Relaxed surfaces of ScNbO4 (P2/c)

Miller indices refer to the conventional cell with roughly a = 4.8 Å, b = 5.7 Å, c = 5.1 Å, beta = 90.9°. A slab's termination, or an adsorbate's site, needn't be the most stable one. Unless it was free, the lattice is the bulk crystal's, which may come from another functional.

A (010) slab with NH3 added as an adsorbate (H3NNb8O32Sc8), relaxed in HSE06+D4 with the first 24 atoms held:
52
Lattice="4.7262 5.0917 0 -4.9164 5.0917 0 0 0 24.9748" pbc="T T F"
O 1.202 2.818 6.198
O -1.344 4.819 6.198
O 3.477 4.819 6.198
O 1.107 7.91 6.198
Sc -0.024 1.273 6.825
Sc -0.119 6.365 6.825
Nb -2.482 3.819 7.262
Nb 2.339 3.819 7.262
O -1.363 2.288 7.83
O -3.601 5.349 7.83
O 1.22 5.349 7.83
O -1.458 7.38 7.83
O 1.285 2.815 8.983
O -1.428 4.822 8.983
O 3.393 4.822 8.983
O 1.19 7.907 8.983
Nb -2.53 6.365 9.483
Nb 2.292 6.365 9.483
Sc -0.071 3.819 10.168
Sc -0.166 8.911 10.168
O -1.184 2.089 10.616
O -3.78 5.549 10.616
O 1.041 5.549 10.616
O -1.279 7.18 10.616
O -1.23 4.648 11.831
O 3.579 4.622 11.829
O 0.993 8.113 11.848
O 1.078 2.997 11.85
Sc -0.031 1.259 12.277
Sc -0.115 6.374 12.279
Nb -2.469 3.836 12.955
Nb 2.325 3.824 12.957
O -1.385 2.293 13.412
O 1.256 5.369 13.43
O -3.577 5.371 13.47
O -1.486 7.374 13.453
O 3.439 4.844 14.541
O 1.289 2.835 14.646
O -1.396 4.86 14.581
O 1.208 7.914 14.589
Nb -2.515 6.406 15.138
Nb 2.337 6.378 15.111
Sc -0.137 8.943 15.532
Sc -0.089 3.893 15.676
O -1.232 2.208 16.169
O -3.602 5.355 16.228
O 1.246 5.402 16.2
O -1.346 7.373 16.2
H -2.002 4.697 17.561
N -1.001 4.57 17.698
H -0.608 5.47 17.948
H -0.868 3.918 18.46
